Relaxed structures from a DFT study of C on As's site at the As core of the 90° Shockley partial in GaAs (F-43m)

They can include metastable forms and reference structures, such as a clean host or a free molecule. Learned potentials proposed many of the starting structures, and made any amorphous part.

The defect in the dipole's cell (As287CGa288, charge -1), relaxed in r2SCAN:
576
Lattice="19.6274 -19.6999 0.0151 21.968 19.6999 -0.0305 0 0 16.0337" pbc="T T T"
Ga 22.713 -16 0.01
As 15.664 -13.537 0.012
As 22.619 -13.541 0.007
Ga 17.986 -12.717 0.01
As 10.983 -10.252 0.023
As 17.962 -10.255 0.008
Ga 20.282 -9.438 0.005
As 20.321 -6.978 0.006
As 27.202 -6.986 -0.002
Ga 22.638 -6.153 0.002
Ga 29.505 -6.187 0.018
Ga 8.596 -6.119 0.018
Ga 15.701 -6.14 0
As 8.501 -3.661 0.017
As 22.764 -3.693 0
As 29.564 -3.73 0.01
Ga 3.806 -2.87 0.014
Ga 18.191 -2.867 0
As 18.538 -0.422 0
Ga 1.095 0.413 0.019
As 21.158 2.872 -0.004
As 14.364 3.003 -0.01
Ga 23.497 3.701 -0.009
Ga 16.648 3.754 -0.001
As 30.641 6.022 -0.005
As 16.714 6.19 0.005
As 23.597 6.158 -0.004
Ga 19.009 6.994 -0.003
Ga 25.935 6.961 -0.008
Ga 32.932 6.958 -0.011
As 12.132 9.416 -0.015
As 19.024 9.442 0.001
As 25.956 9.426 -0.003
Ga 14.427 10.216 0.025
Ga 28.285 10.245 0.009
Ga 21.323 10.264 -0.007
As 21.278 12.72 -0.012
As 28.25 12.714 -0.006
Ga 16.675 13.492 -0.017
Ga 23.583 13.54 -0.013
As 23.468 15.996 -0.023
Ga 18.83 16.812 -0.026
As 3.439 -0.419 0.077
Ga 7.906 0.396 0.058
As 14.397 12.657 0.066
Ga 31.863 -2.939 0.186
Ga 13.891 0.62 0.269
As 32.414 -0.531 0.639
Ga 11.645 0.609 1.302
As 34.696 -0.58 1.721
Ga 12.178 -6.052 1.943
As 12.241 -3.568 1.851
As 28.797 -0.468 1.943
Ga 24.339 0.428 1.926
As 10.973 2.933 1.894
Ga 8.702 7.011 1.944
As 16.947 -16.814 1.994
Ga 19.26 -15.99 2.008
As 19.16 -13.536 2.011
As 26.043 -13.507 1.988
Ga 14.458 -12.748 2.018
Ga 21.467 -12.719 2.009
As 14.464 -10.263 2.01
As 21.435 -10.263 2.006
As 28.305 -10.256 1.987
Ga 30.614 -9.501 1.999
Ga 9.819 -9.396 2.029
Ga 16.797 -9.435 2.015
Ga 23.737 -9.434 2.006
As 30.602 -7.073 2.006
As 16.839 -6.965 2.019
As 23.767 -6.982 2.004
As 9.829 -6.901 2.017
Ga 19.176 -6.152 2.012
Ga 26.072 -6.172 1.999
As 5.023 -3.676 2.026
As 19.307 -3.69 2.016
As 26.167 -3.716 1.997
Ga 35.084 -2.998 1.996
Ga 21.645 -2.855 2.001
Ga 28.469 -2.92 2.01
Ga 14.685 -2.808 1.978
As 21.98 -0.408 1.983
Ga 17.505 0.414 2.031
Ga 39.247 0.434 1.959
As 4.233 2.869 1.998
As 17.727 2.872 2.004
As 24.687 2.87 1.972
Ga 34.149 3.554 2.013
Ga 20.034 3.699 2.002
Ga 27.089 3.651 1.95
Ga 6.488 3.751 1.96
Ga 13.216 3.822 1.969
As 27.111 6.122 1.99
As 34.097 6.068 1.991
As 13.272 6.242 2
As 20.137 6.156 2.002
Ga 29.472 6.885 2.007
Ga 15.577 6.99 2.009
Ga 22.449 6.983 1.999
As 15.58 9.427 2.024
As 22.477 9.442 2
As 29.479 9.392 2.002
Ga 17.869 10.251 2.004
Ga 24.795 10.262 1.998
As 17.823 12.701 1.998
As 24.763 12.725 1.994
Ga 20.111 13.528 1.993
Ga 27.083 13.56 2.001
As 19.992 15.982 1.977
Ga 22.274 16.816 1.977
As 21.94 19.273 1.98
Ga 32.878 -6.265 2.103
Ga 7.343 -2.795 2.064
As 15.214 -0.397 2.059
Ga 4.641 0.419 2.064
As 31.717 2.774 2.068
As 32.831 -3.827 2.215
As 7.026 -0.34 2.202
Ga 31.056 0.4 2.438
As 11.756 -0.36 3.633
Ga 11.191 -2.75 3.913
As 38.063 -0.425 3.91
Ga 27.655 0.405 3.897
Ga 35.676 0.423 3.867
Ga 9.857 3.801 3.923
As 9.845 6.233 3.941
As 20.425 -16.826 4.011
Ga 22.719 -15.999 4.018
As 15.672 -13.542 4.016
As 22.613 -13.547 4.013
Ga 17.993 -12.72 4.015
Ga 24.905 -12.724 4.007
As 10.984 -10.264 4.028
As 17.969 -10.26 4.014
As 24.862 -10.277 4.007
Ga 27.157 -9.477 3.997
Ga 13.305 -9.387 4.006
Ga 20.287 -9.441 4.011
As 20.327 -6.983 4.01
As 27.156 -7.044 4.004
As 13.324 -6.897 3.984
Ga 29.464 -6.327 4.01
Ga 22.639 -6.153 4.006
Ga 15.68 -6.107 4.021
Ga 8.674 -6.006 4.027
As 29.457 -3.913 3.999
As 36.22 -3.753 4.017
As 22.761 -3.697 4.002
As 15.78 -3.64 4.03
As 8.698 -3.496 4.031
Ga 3.78 -2.885 4.018
Ga 25.076 -2.873 3.997
Ga 18.163 -2.846 4.017
As 3.434 -0.428 4.016
As 25.353 -0.421 3.971
Ga 1.114 0.418 3.99
Ga 14.056 0.398 4.046
Ga 20.881 0.423 4.021
As 28.171 2.825 4.019
As 14.292 2.873 3.957
As 21.181 2.874 3.999
As 35.414 2.864 4.004
As 7.571 2.997 3.99
Ga 16.59 3.687 4.002
Ga 23.525 3.697 3.984
Ga 37.747 3.699 3.979
As 16.686 6.144 4.011
As 23.613 6.16 3.997
Ga 32.952 6.94 4.004
Ga 12.136 7.021 4.002
Ga 18.988 6.965 4.005
Ga 25.949 6.972 3.995
As 12.127 9.449 4.008
As 19.012 9.419 4.004
As 25.98 9.444 3.998
Ga 14.433 10.211 4.032
Ga 21.313 10.249 4.004
Ga 28.317 10.274 4.001
As 21.269 12.705 3.997
As 28.312 12.766 3.996
Ga 16.679 13.497 4.011
Ga 23.573 13.526 3.995
As 23.45 15.982 3.984
Ga 18.839 16.824 3.975
As 18.53 -0.403 4.075
Ga 30.592 3.604 4.093
As 30.611 6.088 4.071
As 14.411 12.643 4.067
Ga 31.663 -3.027 4.239
Ga 8.066 0.606 4.289
As 31.153 -0.627 4.766
Ga 10.307 0.598 5.326
As 28.852 -0.62 5.762
As 34.773 -0.476 5.921
Ga 39.24 0.42 5.925
As 10.942 2.923 5.904
As 16.956 -16.824 6.017
Ga 19.266 -15.999 6.02
As 19.156 -13.542 6.023
As 26.04 -13.506 6.025
Ga 14.507 -12.704 6.022
Ga 21.464 -12.726 6.021
As 21.429 -10.269 6.018
As 28.306 -10.26 6.001
As 14.484 -10.234 6.008
Ga 30.606 -9.48 6.029
Ga 9.824 -9.399 6.033
Ga 16.814 -9.424 6.016
Ga 23.73 -9.444 6.01
As 30.599 -7.05 6.038
As 16.854 -6.963 6.01
As 23.753 -6.994 6.013
As 9.829 -6.905 6.03
Ga 19.187 -6.151 6.013
Ga 26.058 -6.201 6.01
Ga 12.175 -6.052 6.009
As 26.127 -3.755 6.011
As 4.998 -3.712 6.014
As 19.318 -3.695 6.009
As 12.229 -3.563 6.006
Ga 28.426 -3.022 5.986
Ga 21.655 -2.861 6.009
Ga 35.072 -2.936 6.013
Ga 7.302 -2.816 6.014
As 21.994 -0.415 6.017
Ga 24.316 0.437 5.998
As 4.222 2.874 6.013
As 17.712 2.869 6.011
As 24.644 2.881 6.01
Ga 13.234 3.715 5.969
Ga 20.037 3.688 6.004
Ga 27.006 3.692 6.005
Ga 34.234 3.688 6.046
Ga 6.49 3.752 6.018
As 20.134 6.149 6.008
As 13.258 6.166 5.99
As 27.092 6.152 6.016
As 34.156 6.152 6.016
Ga 8.705 7 5.962
Ga 15.556 6.967 6.015
Ga 22.451 6.969 6.005
As 15.57 9.412 6.034
As 22.476 9.429 6.006
As 29.466 9.436 6.025
Ga 17.867 10.228 6.008
Ga 24.796 10.244 6.006
As 17.831 12.675 6.004
As 24.753 12.706 5.999
Ga 20.112 13.53 5.999
Ga 27.073 13.528 5.998
As 19.997 15.988 5.984
Ga 22.281 16.823 5.987
As 21.967 19.283 5.963
Ga 32.893 -6.28 6.089
Ga 14.641 -2.778 6.056
As 6.744 -0.405 6.094
Ga 4.461 0.409 6.054
Ga 17.331 0.423 6.071
Ga 29.437 6.957 6.053
As 32.859 -3.849 6.169
As 14.936 -0.328 6.197
As 31.909 2.825 6.163
Ga 32.549 0.445 6.463
As 10.196 -0.388 7.637
Ga 10.812 -2.776 7.913
As 25.512 -0.419 7.941
Ga 27.91 0.417 7.902
Ga 35.921 0.394 7.881
Ga 9.871 3.77 7.924
As 20.416 -16.828 8.034
Ga 22.71 -16.001 8.03
As 15.675 -13.531 8.032
As 22.617 -13.542 8.025
Ga 17.995 -12.712 8.03
Ga 24.9 -12.682 8.017
As 10.983 -10.255 8.043
As 17.967 -10.25 8.026
As 24.875 -10.238 8.017
Ga 13.314 -9.416 8.018
Ga 20.286 -9.435 8.023
Ga 27.179 -9.437 8.005
As 20.323 -6.975 8.023
As 27.199 -6.99 8.016
As 13.355 -6.942 7.992
Ga 22.641 -6.151 8.02
Ga 29.502 -6.195 8.035
Ga 8.596 -6.121 8.036
Ga 15.703 -6.138 8.018
As 36.22 -3.788 8.002
As 8.5 -3.663 8.034
As 15.832 -3.681 8.012
As 22.765 -3.691 8.018
As 29.559 -3.739 8.03
Ga 3.806 -2.873 8.03
Ga 18.192 -2.865 8.017
Ga 25.086 -2.86 8.011
As 18.54 -0.42 8.017
As 38.218 -0.435 7.963
Ga 1.095 0.413 8.039
Ga 20.862 0.425 8.002
As 35.447 2.828 8.025
As 7.626 2.878 7.998
As 21.166 2.873 8.017
As 28.21 2.853 7.996
As 14.366 3.003 8.006
Ga 23.509 3.701 8.023
Ga 37.753 3.71 8.008
Ga 16.65 3.755 8.014
As 9.84 6.205 7.961
As 16.715 6.192 8.019
As 23.599 6.157 8.019
Ga 12.138 6.982 7.992
Ga 19.011 6.995 8.014
Ga 25.935 6.959 8.031
Ga 32.951 6.953 8.03
As 12.131 9.414 8.003
As 19.023 9.444 8.018
As 25.958 9.423 8.021
Ga 14.426 10.214 8.042
Ga 28.288 10.234 8.041
Ga 21.324 10.263 8.01
As 21.277 12.719 8.005
As 28.252 12.706 8.016
Ga 16.683 13.472 8.005
Ga 23.583 13.538 8.004
As 23.467 15.994 7.994
Ga 18.842 16.802 7.994
As 3.439 -0.42 8.094
Ga 7.904 0.395 8.074
As 30.616 6.097 8.06
As 14.398 12.654 8.085
Ga 31.868 -3.002 8.231
Ga 30.611 3.615 8.159
Ga 13.891 0.62 8.285
As 32.417 -0.616 8.743
Ga 11.645 0.609 9.317
As 34.712 -0.602 9.76
As 12.24 -3.569 9.869
As 10.972 2.932 9.91
As 16.949 -16.815 10.048
Ga 19.261 -15.99 10.041
As 19.161 -13.537 10.033
As 26.043 -13.507 10.005
Ga 14.457 -12.751 10.037
Ga 21.468 -12.719 10.028
As 14.464 -10.265 10.028
As 21.435 -10.263 10.025
As 28.305 -10.256 10.005
Ga 30.614 -9.502 10.018
Ga 16.796 -9.436 10.032
Ga 23.737 -9.434 10.024
As 30.604 -7.074 10.024
As 16.839 -6.966 10.037
As 23.768 -6.982 10.023
As 9.828 -6.902 10.035
Ga 19.175 -6.152 10.029
Ga 26.072 -6.171 10.018
Ga 12.177 -6.053 9.962
As 5.022 -3.676 10.043
As 19.307 -3.691 10.034
As 26.167 -3.716 10.015
Ga 35.098 -3.018 10.02
Ga 21.644 -2.856 10.019
Ga 28.468 -2.918 10.03
Ga 14.684 -2.808 9.996
As 28.784 -0.467 9.975
As 21.978 -0.408 10.002
Ga 17.505 0.414 10.048
Ga 24.336 0.429 9.955
Ga 39.255 0.434 9.991
As 4.232 2.869 10.017
As 17.726 2.872 10.02
As 24.684 2.87 10.02
Ga 34.159 3.547 10.041
Ga 20.033 3.7 10.021
Ga 6.487 3.751 9.977
Ga 13.216 3.822 9.984
As 27.111 6.118 10.033
As 34.097 6.061 10.026
As 13.272 6.241 10.017
As 20.136 6.156 10.02
Ga 8.702 7.011 9.961
Ga 15.577 6.989 10.025
Ga 22.448 6.983 10.023
As 15.58 9.426 10.04
As 22.476 9.443 10.018
As 29.478 9.39 10.049
Ga 17.87 10.25 10.025
Ga 24.794 10.262 10.022
As 17.824 12.699 10.026
As 24.762 12.725 10.012
Ga 20.112 13.526 10.012
Ga 27.082 13.561 10.019
As 19.995 15.979 10.001
Ga 22.276 16.816 9.997
As 21.945 19.273 10.003
Ga 9.818 -9.398 10.054
Ga 32.885 -6.283 10.133
Ga 7.342 -2.795 10.081
As 15.213 -0.397 10.076
Ga 4.641 0.419 10.082
Ga 27.087 3.644 10.069
Ga 29.472 6.881 10.104
As 7.026 -0.34 10.219
As 31.728 2.776 10.25
As 32.846 -3.851 10.263
Ga 31.029 0.403 10.491
As 11.756 -0.36 11.649
Ga 11.191 -2.749 11.929
As 38.053 -0.423 11.932
Ga 27.645 0.434 11.933
Ga 35.665 0.438 11.915
Ga 9.858 3.801 11.939
As 20.429 -16.825 12.037
Ga 22.723 -15.998 12.039
As 15.66 -13.552 12.036
As 22.615 -13.546 12.032
Ga 17.983 -12.727 12.034
Ga 24.907 -12.721 12.024
As 10.983 -10.267 12.047
As 17.963 -10.266 12.031
As 24.866 -10.273 12.025
Ga 27.162 -9.471 12.014
Ga 13.301 -9.394 12.026
Ga 20.282 -9.445 12.029
As 20.324 -6.986 12.027
As 27.164 -7.035 12.021
As 13.323 -6.902 12.002
Ga 29.474 -6.312 12.027
Ga 22.637 -6.154 12.024
Ga 15.678 -6.111 12.039
Ga 8.674 -6.004 12.045
As 29.471 -3.892 12.018
As 22.76 -3.699 12.02
As 15.778 -3.643 12.047
As 8.698 -3.494 12.048
Ga 3.78 -2.882 12.035
Ga 25.075 -2.873 12.015
Ga 18.161 -2.847 12.035
As 3.436 -0.426 12.034
As 25.352 -0.423 11.993
Ga 1.117 0.418 12.012
Ga 20.878 0.422 12.04
As 14.29 2.873 11.972
As 21.17 2.873 12.02
As 7.573 2.997 12.006
Ga 16.587 3.687 12.018
Ga 23.51 3.697 12.016
Ga 37.685 3.688 12.018
As 16.685 6.143 12.028
As 9.846 6.233 11.958
As 23.61 6.16 12.02
Ga 32.928 6.937 12.045
Ga 12.137 7.02 12.018
Ga 18.986 6.964 12.022
Ga 25.948 6.973 12.032
As 12.128 9.448 12.025
As 19.011 9.418 12.024
As 25.978 9.447 12.02
Ga 21.311 10.25 12.022
Ga 28.312 10.287 12.03
As 21.269 12.707 12.016
As 28.309 12.776 12.016
Ga 16.678 13.506 12.039
Ga 23.572 13.529 12.013
As 23.45 15.984 12.003
Ga 18.836 16.828 11.997
As 36.215 -3.74 12.057
As 18.527 -0.404 12.092
Ga 14.056 0.398 12.063
As 28.284 2.814 12.087
As 35.332 2.866 12.082
As 30.637 5.993 12.135
Ga 14.437 10.202 12.053
As 14.417 12.632 12.093
Ga 31.675 -2.993 12.278
Ga 8.067 0.606 12.306
Ga 30.879 3.461 12.503
As 31.152 -0.57 12.831
Ga 10.307 0.599 13.343
As 28.835 -0.625 13.78
As 34.653 -0.402 13.935
Ga 39.233 0.422 13.942
As 10.942 2.923 13.921
As 16.938 -16.823 14.034
Ga 19.253 -16 14.038
As 19.152 -13.544 14.04
As 26.042 -13.505 14.042
Ga 14.465 -12.752 14.039
Ga 21.461 -12.727 14.037
As 14.465 -10.268 14.025
As 21.427 -10.27 14.035
As 28.307 -10.258 14.018
Ga 30.608 -9.477 14.045
Ga 9.82 -9.396 14.048
Ga 16.797 -9.442 14.033
Ga 23.729 -9.445 14.027
As 16.846 -6.977 14.027
As 23.753 -6.996 14.029
As 9.828 -6.903 14.046
Ga 19.18 -6.158 14.03
Ga 26.057 -6.202 14.027
Ga 12.174 -6.052 14.025
As 26.124 -3.759 14.026
As 4.997 -3.706 14.031
As 19.314 -3.701 14.025
As 12.228 -3.564 14.022
Ga 28.421 -3.023 14.005
Ga 21.651 -2.865 14.026
Ga 35.039 -2.869 14.029
Ga 7.303 -2.813 14.031
As 21.991 -0.418 14.035
Ga 24.311 0.439 14.016
As 4.228 2.875 14.03
As 17.704 2.868 14.028
As 24.648 2.88 14.026
Ga 13.234 3.715 13.986
Ga 20.026 3.688 14.021
Ga 27.028 3.662 14.015
Ga 6.495 3.754 14.035
As 20.13 6.149 14.026
As 27.107 6.136 14.032
As 34.108 6.087 14.034
As 13.258 6.166 14.007
Ga 8.707 7.002 13.979
Ga 15.557 6.964 14.034
Ga 22.445 6.972 14.021
As 22.473 9.432 14.023
As 29.466 9.433 14.04
Ga 17.867 10.23 14.028
Ga 24.791 10.25 14.022
As 17.832 12.679 14.026
As 24.752 12.711 14.016
Ga 20.112 13.534 14.018
Ga 27.07 13.538 14.014
As 19.995 15.992 14.004
Ga 22.279 16.826 14.005
As 21.962 19.285 13.981
As 30.6 -7.047 14.054
Ga 32.893 -6.279 14.106
Ga 14.64 -2.779 14.073
As 6.746 -0.403 14.111
Ga 4.464 0.41 14.072
Ga 17.329 0.422 14.088
Ga 33.872 3.594 14.093
Ga 29.462 6.949 14.064
As 15.573 9.408 14.055
As 32.858 -3.847 14.191
As 14.934 -0.329 14.214
C 31.957 2.829 14.194
Ga 32.431 0.833 14.416
As 10.197 -0.387 15.654
Ga 30.856 3.496 15.807
Ga 10.813 -2.775 15.93
Ga 27.912 0.433 15.904
Ga 35.888 0.418 15.867
Ga 9.873 3.771 15.941
As 20.42 -16.827 16.042
Ga 24.902 -12.681 16.033
As 24.877 -10.236 16.033
Ga 13.312 -9.42 16.031
Ga 27.181 -9.434 16.022
As 13.354 -6.945 16.007
As 36.203 -3.762 16.006
As 15.832 -3.683 16.028
Ga 25.085 -2.859 16.026
As 25.516 -0.422 15.955
As 38.19 -0.427 15.97
Ga 20.86 0.423 16.017
As 28.313 2.849 15.956
As 35.364 2.842 15.996
As 7.629 2.878 16.016
Ga 37.693 3.705 16.002
As 9.841 6.206 15.978
Ga 12.139 6.984 16.008
